Relaxed structures: I4/mmm VNi3(001) on Pm-3m NbRh3(100)

5 cells of VNi3(001) on 4 of NbRh3(100), with [2-10] along [010]; the film is strained by −0.9% and −0.9% in the plane and +1.0% along its normal. The learned potential PET-MAD placed the film on the substrate, for up to three pairs of terminations. DFT then relaxed up to 6 Å on each side of the interface, with the rest of the substrate held and the rest of the film rigid, and the same atoms of each slab alone.

The interface (12 Nb, 60 Ni, 36 Rh and 20 V atoms), relaxed in r2SCAN+rVV10:
128
Lattice="7.7194 0 0 0 7.7194 0 0 0 38.4" pbc="T T F"
Rh 0.002 1.93 7.148
Rh 3.862 1.93 7.148
Rh 1.933 3.857 7.148
Rh 5.792 3.857 7.148
Rh 0.002 5.789 7.148
Rh 3.862 5.789 7.148
Rh 1.933 7.717 7.148
Rh 5.792 7.717 7.148
Nb 0 0 8.905
Nb 3.86 0 8.905
Rh 1.93 1.929 8.946
Rh 5.79 1.929 8.946
Nb 0 3.859 8.905
Nb 3.86 3.859 8.905
Rh 1.93 5.788 8.946
Rh 5.79 5.788 8.946
Rh 1.929 -0.001 10.882
Rh 5.789 -0.001 10.882
Rh 0.001 1.929 10.881
Rh 3.86 1.929 10.881
Rh 1.929 3.859 10.882
Rh 5.789 3.859 10.882
Rh 0.001 5.788 10.881
Rh 3.86 5.788 10.881
Nb 7.711 0.042 12.771
Rh 1.94 1.931 12.798
Rh 5.784 1.924 12.801
Nb 0.003 3.812 12.775
Nb 3.858 3.906 12.773
Rh 1.917 5.788 12.797
Rh 5.797 5.791 12.806
Nb 3.87 7.672 12.772
Rh 0.003 1.932 14.699
Rh 3.865 1.929 14.657
Rh 3.857 5.784 14.704
Rh 7.714 5.785 14.672
Rh 5.793 0.001 14.828
Rh 1.935 3.867 14.773
Rh 5.791 3.851 14.773
Rh 1.929 7.71 14.756
Nb 3.814 0.198 16.562
Nb 3.876 3.565 16.592
Nb 0.007 4.136 16.598
Nb 0.046 7.53 16.573
Rh 1.683 1.924 16.723
Rh 6.023 1.94 16.789
Rh 2.233 5.793 16.791
Rh 5.584 5.762 16.76
Ni 5.768 3.825 18.623
Ni 2.848 2.322 18.837
V 0.444 2.854 18.841
Ni 0.966 5.276 18.845
Ni 4.222 6.952 18.819
V 1.893 7.67 18.826
Ni 7.272 0.643 18.87
V 5.02 1.521 18.918
V 3.353 4.71 18.896
V 6.513 6.102 18.907
Ni 1.144 1.48 20.647
Ni 6.532 2.249 20.634
Ni 4.239 3.061 20.644
Ni 1.894 3.794 20.632
Ni 7.281 4.537 20.638
Ni 4.986 5.353 20.622
Ni 2.65 6.126 20.648
Ni 3.43 0.713 20.651
Ni 0.362 6.886 20.66
Ni 5.75 7.657 20.666
Ni 4.983 1.49 22.431
V 2.682 2.259 22.449
Ni 0.355 3.021 22.438
Ni 3.44 4.578 22.435
V 1.113 5.338 22.447
Ni 6.529 6.107 22.429
V 7.298 0.713 22.453
V 5.758 3.801 22.455
V 4.212 6.885 22.456
Ni 1.897 7.661 22.45
Ni 3.441 0.711 24.235
Ni 1.125 1.483 24.235
Ni 6.529 2.255 24.235
Ni 4.213 3.027 24.235
Ni 1.897 3.799 24.235
Ni 7.301 4.571 24.235
Ni 4.985 5.343 24.235
Ni 2.669 6.115 24.235
Ni 0.353 6.887 24.235
Ni 5.757 7.659 24.235
Ni 7.301 0.711 26.031
V 4.985 1.483 26.031
Ni 2.669 2.255 26.031
V 0.353 3.027 26.031
Ni 5.757 3.799 26.031
V 3.441 4.571 26.031
Ni 1.125 5.343 26.031
V 6.529 6.115 26.031
Ni 4.213 6.887 26.031
V 1.897 7.659 26.031
Ni 3.441 0.711 27.802
Ni 1.125 1.483 27.802
Ni 6.529 2.255 27.802
Ni 4.213 3.027 27.802
Ni 1.897 3.799 27.802
Ni 7.301 4.571 27.802
Ni 4.985 5.343 27.802
Ni 2.669 6.115 27.802
Ni 0.353 6.887 27.802
Ni 5.757 7.659 27.802
V 7.302 0.712 29.61
Ni 4.985 1.484 29.602
V 2.671 2.256 29.61
Ni 0.353 3.028 29.602
V 5.758 3.799 29.61
Ni 3.441 4.572 29.602
V 1.127 5.343 29.61
Ni 6.529 6.116 29.602
V 4.214 6.887 29.61
Ni 1.897 7.66 29.602
Ni 3.443 0.711 31.277
Ni 1.127 1.484 31.277
Ni 6.531 2.255 31.277
Ni 4.215 3.027 31.277
Ni 1.9 3.798 31.277
Ni 7.303 4.571 31.277
Ni 4.987 5.342 31.277
Ni 2.671 6.115 31.277
Ni 0.356 6.886 31.277
Ni 5.759 7.659 31.277

The strained slab of I4/mmm VNi3(001) alone (60 Ni and 20 V atoms), relaxed in r2SCAN+rVV10:
80
Lattice="7.7194 0 0 0 7.7194 0 0 0 25.6" pbc="T T F"
V 4.984 1.473 6.556
V 0.352 3.016 6.556
V 3.44 4.561 6.556
V 6.528 6.105 6.556
V 1.897 7.648 6.556
Ni 7.299 0.701 6.66
Ni 2.667 2.245 6.66
Ni 5.755 3.789 6.66
Ni 1.123 5.332 6.66
Ni 4.211 6.877 6.66
Ni 3.439 0.701 8.368
Ni 1.124 1.473 8.368
Ni 6.527 2.245 8.368
Ni 4.211 3.017 8.368
Ni 1.895 3.789 8.368
Ni 7.299 4.561 8.368
Ni 4.983 5.333 8.368
Ni 2.667 6.104 8.368
Ni 0.352 6.876 8.368
Ni 5.755 7.648 8.368
V 7.299 0.701 10.19
Ni 4.983 1.473 10.158
V 2.667 2.245 10.19
Ni 0.352 3.017 10.158
V 5.755 3.789 10.19
Ni 3.439 4.561 10.158
V 1.123 5.332 10.19
Ni 6.527 6.105 10.158
V 4.211 6.876 10.19
Ni 1.896 7.648 10.158
Ni 3.439 0.701 11.962
Ni 1.123 1.473 11.962
Ni 6.527 2.245 11.962
Ni 4.211 3.017 11.962
Ni 1.895 3.789 11.962
Ni 7.299 4.561 11.962
Ni 4.983 5.332 11.962
Ni 2.667 6.104 11.962
Ni 0.351 6.876 11.962
Ni 5.755 7.648 11.962
Ni 7.299 0.701 13.757
V 4.983 1.473 13.757
Ni 2.667 2.245 13.757
V 0.351 3.017 13.757
Ni 5.755 3.789 13.757
V 3.439 4.561 13.757
Ni 1.123 5.332 13.757
V 6.527 6.104 13.757
Ni 4.211 6.876 13.757
V 1.895 7.648 13.757
Ni 3.439 0.701 15.529
Ni 1.124 1.473 15.528
Ni 6.527 2.245 15.529
Ni 4.211 3.017 15.528
Ni 1.896 3.789 15.529
Ni 7.299 4.56 15.528
Ni 4.983 5.333 15.529
Ni 2.668 6.104 15.528
Ni 0.352 6.877 15.529
Ni 5.755 7.648 15.528
V 7.3 0.701 17.337
Ni 4.983 1.474 17.328
V 2.669 2.245 17.337
Ni 0.352 3.017 17.328
V 5.756 3.789 17.337
Ni 3.44 4.561 17.328
V 1.125 5.333 17.337
Ni 6.527 6.105 17.328
V 4.213 6.877 17.337
Ni 1.896 7.649 17.328
Ni 3.442 0.7 19.004
Ni 1.125 1.473 19.004
Ni 6.529 2.244 19.004
Ni 4.213 3.017 19.004
Ni 1.898 3.788 19.004
Ni 7.301 4.561 19.004
Ni 4.986 5.332 19.004
Ni 2.669 6.105 19.004
Ni 0.354 6.876 19.004
Ni 5.757 7.649 19.004

The interface (12 Nb, 60 Ni, 36 Rh and 20 V atoms), relaxed in r2SCAN+rVV10:
128
Lattice="7.7194 0 0 0 7.7194 0 0 0 38.4" pbc="T T F"
Rh 1.93 1.93 7.179
Rh 5.79 1.93 7.179
Nb 0.002 3.859 7.226
Nb 3.862 3.859 7.226
Rh 1.93 5.789 7.179
Rh 5.79 5.789 7.179
Nb 0.002 7.718 7.226
Nb 3.862 7.718 7.226
Rh 1.928 0 9.039
Rh 5.788 0 9.039
Rh -0.001 1.928 9.038
Rh 3.859 1.928 9.038
Rh 1.928 3.86 9.039
Rh 5.788 3.86 9.039
Rh -0.001 5.788 9.038
Rh 3.859 5.788 9.038
Nb -0.001 0.001 11.026
Nb 3.859 0.001 11.026
Rh 1.93 1.93 10.988
Rh 5.79 1.93 10.988
Nb -0.001 3.86 11.026
Nb 3.859 3.86 11.026
Rh 1.93 5.789 10.988
Rh 5.79 5.789 10.988
Rh 1.927 0.002 12.908
Rh 5.78 0.002 12.904
Rh 0.002 1.933 12.909
Rh 3.857 1.927 12.909
Rh 1.932 3.858 12.91
Rh 5.798 3.858 12.904
Rh 0.002 5.798 12.904
Rh 3.858 5.78 12.904
Rh 5.789 5.789 14.83
Nb 3.875 0.005 14.858
Rh 1.93 1.928 14.885
Rh 5.789 1.93 14.855
Nb 3.853 3.877 14.858
Nb 7.702 3.852 14.857
Rh 1.929 5.789 14.855
Nb 0.006 7.704 14.857
Rh 5.846 3.896 16.702
Rh 3.896 5.735 16.699
Rh 7.684 5.846 16.697
Rh 5.734 7.684 16.694
Rh 2.025 0.001 16.791
Rh 0 1.834 16.789
Rh 3.857 2.026 16.788
Rh 1.833 3.858 16.786
Ni 1.921 1.926 18.632
V 5.777 5.784 18.596
V 4.244 1.044 18.838
V 7.303 2.796 18.841
V 2.79 4.254 18.843
V 1.038 7.313 18.836
Ni 6.589 0.472 18.878
Ni 4.959 3.374 18.875
Ni 0.462 4.966 18.875
Ni 3.364 6.596 18.877
Ni 2.656 0.386 20.604
Ni 0.379 1.18 20.604
Ni 5.774 1.923 20.632
Ni 3.452 2.664 20.604
Ni 1.172 3.459 20.604
Ni 6.544 4.264 20.602
Ni 4.256 5.013 20.602
Ni 1.913 5.783 20.631
Ni 7.293 6.553 20.603
Ni 5.004 7.301 20.603
V 6.548 0.378 22.406
Ni 4.227 1.14 22.392
V 1.915 1.923 22.418
Ni 7.321 2.705 22.392
V 5 3.467 22.407
Ni 2.697 4.235 22.391
V 0.37 5.009 22.407
Ni 5.774 5.782 22.413
V 3.459 6.556 22.406
Ni 1.132 7.33 22.392
Ni 2.686 0.379 24.194
Ni 0.371 1.151 24.194
Ni 5.774 1.923 24.194
Ni 3.458 2.695 24.194
Ni 1.143 3.467 24.194
Ni 6.546 4.239 24.194
Ni 4.23 5.011 24.194
Ni 1.914 5.782 24.194
Ni 7.318 6.554 24.194
Ni 5.002 7.326 24.194
Ni 6.546 0.379 25.989
V 4.23 1.151 25.989
Ni 1.914 1.923 25.989
V 7.318 2.695 25.989
Ni 5.002 3.467 25.989
V 2.686 4.239 25.989
Ni 0.371 5.011 25.989
V 5.774 5.782 25.989
Ni 3.458 6.554 25.989
V 1.143 7.326 25.989
Ni 2.687 0.379 27.761
Ni 0.371 1.151 27.76
Ni 5.774 1.923 27.761
Ni 3.459 2.695 27.76
Ni 1.143 3.467 27.761
Ni 6.546 4.238 27.76
Ni 4.231 5.011 27.761
Ni 1.915 5.782 27.76
Ni 7.318 6.554 27.761
Ni 5.002 7.326 27.76
V 6.548 0.379 29.568
Ni 4.231 1.152 29.56
V 1.916 1.923 29.568
Ni 7.318 2.695 29.56
V 5.004 3.467 29.568
Ni 2.687 4.239 29.56
V 0.372 5.011 29.568
Ni 5.774 5.783 29.56
V 3.46 6.555 29.568
Ni 1.143 7.327 29.56
Ni 2.689 0.378 31.236
Ni 0.372 1.151 31.236
Ni 5.777 1.922 31.236
Ni 3.46 2.695 31.236
Ni 1.145 3.466 31.236
Ni 6.548 4.239 31.236
Ni 4.233 5.01 31.236
Ni 1.916 5.783 31.236
Ni 7.32 6.554 31.236
Ni 5.004 7.327 31.236

The interface (12 Nb, 60 Ni, 36 Rh and 20 V atoms), relaxed in r2SCAN+rVV10:
128
Lattice="7.7194 0 0 0 7.7194 0 0 0 38.4" pbc="T T F"
Rh 0.002 1.93 7.16
Rh 3.862 1.93 7.16
Rh 1.933 3.857 7.16
Rh 5.792 3.857 7.16
Rh 0.002 5.789 7.16
Rh 3.862 5.789 7.16
Rh 1.933 7.717 7.16
Rh 5.792 7.717 7.16
Nb 0 0 8.916
Nb 3.86 0 8.916
Nb 0 3.859 8.916
Nb 3.86 3.859 8.916
Rh 1.93 1.929 8.957
Rh 5.79 1.929 8.957
Rh 1.93 5.788 8.957
Rh 5.79 5.788 8.957
Rh 1.929 -0.001 10.893
Rh 5.789 -0.001 10.893
Rh 0.001 1.929 10.892
Rh 3.86 1.929 10.892
Rh 1.929 3.859 10.893
Rh 5.789 3.859 10.893
Rh 0.001 5.788 10.892
Rh 3.86 5.788 10.892
Nb 3.849 0.036 12.791
Rh 1.917 1.92 12.813
Rh 5.804 1.931 12.804
Nb 3.864 3.822 12.79
Nb 7.715 3.895 12.79
Rh 1.942 5.797 12.813
Rh 5.774 5.786 12.805
Nb 0.01 7.681 12.791
Rh 0.006 1.924 14.715
Rh 3.857 1.93 14.709
Rh 0.002 5.787 14.71
Rh 3.853 5.793 14.715
Rh 5.789 7.718 14.735
Rh 1.929 3.858 14.759
Rh 5.789 3.859 14.773
Rh 1.929 7.719 14.824
Nb 7.681 0.208 16.644
Nb 0.013 3.648 16.595
Nb 3.845 4.069 16.595
Nb 3.895 7.508 16.645
Rh 5.618 1.896 16.67
Rh 5.962 5.821 16.672
Rh 2.189 2.002 16.762
Rh 1.675 5.715 16.757
Ni 1.923 3.856 18.642
Ni 5.783 7.715 18.611
Ni 3.432 0.798 18.813
Ni 1.107 1.502 18.841
Ni 6.604 2.311 18.821
Ni 4.236 3.018 18.756
Ni 7.327 4.688 18.759
Ni 4.96 5.398 18.819
Ni 2.739 6.207 18.844
Ni 0.413 6.908 18.809
Ni 7.294 0.736 20.518
V 5.025 1.526 20.544
Ni 2.682 2.353 20.521
V 0.382 3.086 20.529
Ni 5.781 3.854 20.485
V 3.463 4.621 20.528
Ni 1.162 5.356 20.521
V 6.54 6.182 20.544
Ni 4.272 6.971 20.519
V 1.922 7.713 20.552
Ni 3.466 0.775 22.326
Ni 1.148 1.54 22.325
Ni 6.558 2.312 22.32
Ni 4.241 3.083 22.323
Ni 1.922 3.854 22.342
Ni 7.322 4.624 22.322
Ni 5.007 5.395 22.32
Ni 2.697 6.167 22.325
Ni 0.379 6.932 22.326
Ni 5.782 7.713 22.336
V 7.326 0.766 24.116
Ni 5.01 1.538 24.116
V 2.694 2.31 24.116
Ni 0.379 3.082 24.116
V 5.782 3.854 24.116
Ni 3.466 4.626 24.116
V 1.15 5.397 24.116
Ni 6.554 6.17 24.116
V 4.238 6.941 24.116
Ni 1.922 7.713 24.116
Ni 3.466 0.766 25.911
Ni 1.15 1.538 25.911
Ni 6.554 2.31 25.911
Ni 4.238 3.082 25.911
Ni 1.922 3.854 25.911
Ni 7.326 4.626 25.911
Ni 5.01 5.397 25.911
Ni 2.694 6.17 25.911
Ni 0.379 6.941 25.911
Ni 5.782 7.713 25.911
Ni 7.328 0.767 27.695
V 5.009 1.538 27.683
Ni 2.696 2.311 27.695
V 0.378 3.082 27.683
Ni 5.784 3.855 27.695
V 3.465 4.625 27.683
Ni 1.153 5.399 27.695
V 6.553 6.169 27.683
Ni 4.24 6.943 27.695
V 1.921 7.713 27.683
Ni 3.467 0.766 29.493
Ni 1.152 1.537 29.492
Ni 6.555 2.31 29.493
Ni 4.24 3.081 29.492
Ni 1.923 3.854 29.493
Ni 7.328 4.625 29.492
Ni 5.011 5.398 29.493
Ni 2.696 6.169 29.492
Ni 0.38 6.942 29.493
Ni 5.784 7.713 29.492
Ni 5.012 1.538 31.22
Ni 0.38 3.082 31.22
Ni 3.468 4.626 31.22
Ni 6.556 6.17 31.22
Ni 1.924 7.714 31.22
V 7.329 0.767 31.277
V 2.697 2.311 31.277
V 5.785 3.854 31.277
V 1.153 5.398 31.277
V 4.241 6.942 31.277

The strained slab of I4/mmm VNi3(001) alone (60 Ni and 20 V atoms), relaxed in r2SCAN+rVV10:
80
Lattice="7.7194 0 0 0 7.7194 0 0 0 25.6" pbc="T T F"
Ni 3.464 0.763 6.579
Ni 1.148 1.535 6.579
Ni 6.552 2.307 6.579
Ni 4.236 3.079 6.579
Ni 1.92 3.85 6.579
Ni 7.324 4.622 6.579
Ni 5.008 5.394 6.579
Ni 2.692 6.166 6.579
Ni 0.376 6.938 6.579
Ni 5.78 7.71 6.579
Ni 7.324 0.763 8.223
Ni 2.692 2.307 8.223
Ni 5.78 3.851 8.223
Ni 1.148 5.395 8.223
Ni 4.236 6.938 8.223
V 5.008 1.535 8.27
V 0.376 3.079 8.27
V 3.464 4.622 8.27
V 6.552 6.166 8.27
V 1.92 7.71 8.27
Ni 3.464 0.763 10.06
Ni 1.148 1.535 10.06
Ni 6.552 2.307 10.06
Ni 4.236 3.079 10.06
Ni 1.92 3.85 10.06
Ni 7.324 4.622 10.06
Ni 5.008 5.394 10.06
Ni 2.692 6.166 10.06
Ni 0.376 6.938 10.06
Ni 5.78 7.71 10.06
V 7.324 0.763 11.842
Ni 5.008 1.535 11.842
V 2.692 2.307 11.842
Ni 0.376 3.079 11.842
V 5.78 3.85 11.842
Ni 3.464 4.622 11.842
V 1.148 5.394 11.842
Ni 6.552 6.166 11.842
V 4.236 6.938 11.842
Ni 1.92 7.71 11.842
Ni 3.464 0.763 13.637
Ni 1.148 1.535 13.637
Ni 6.552 2.307 13.637
Ni 4.236 3.079 13.637
Ni 1.92 3.85 13.637
Ni 7.324 4.622 13.637
Ni 5.008 5.394 13.637
Ni 2.692 6.166 13.637
Ni 0.376 6.938 13.637
Ni 5.78 7.71 13.637
Ni 7.326 0.764 15.421
V 5.007 1.535 15.409
Ni 2.694 2.308 15.421
V 0.375 3.078 15.409
Ni 5.782 3.852 15.421
V 3.463 4.622 15.409
Ni 1.15 5.396 15.421
V 6.551 6.166 15.409
Ni 4.238 6.94 15.421
V 1.919 7.71 15.409
Ni 3.465 0.763 17.22
Ni 1.15 1.534 17.219
Ni 6.553 2.307 17.22
Ni 4.238 3.078 17.219
Ni 1.921 3.85 17.22
Ni 7.325 4.622 17.219
Ni 5.009 5.394 17.22
Ni 2.694 6.166 17.219
Ni 0.377 6.938 17.22
Ni 5.782 7.71 17.219
Ni 5.01 1.535 18.947
Ni 0.378 3.079 18.947
Ni 3.466 4.623 18.947
Ni 6.553 6.167 18.947
Ni 1.922 7.711 18.947
V 7.327 0.764 19.004
V 2.695 2.307 19.004
V 5.783 3.851 19.004
V 1.151 5.395 19.004
V 4.239 6.939 19.004
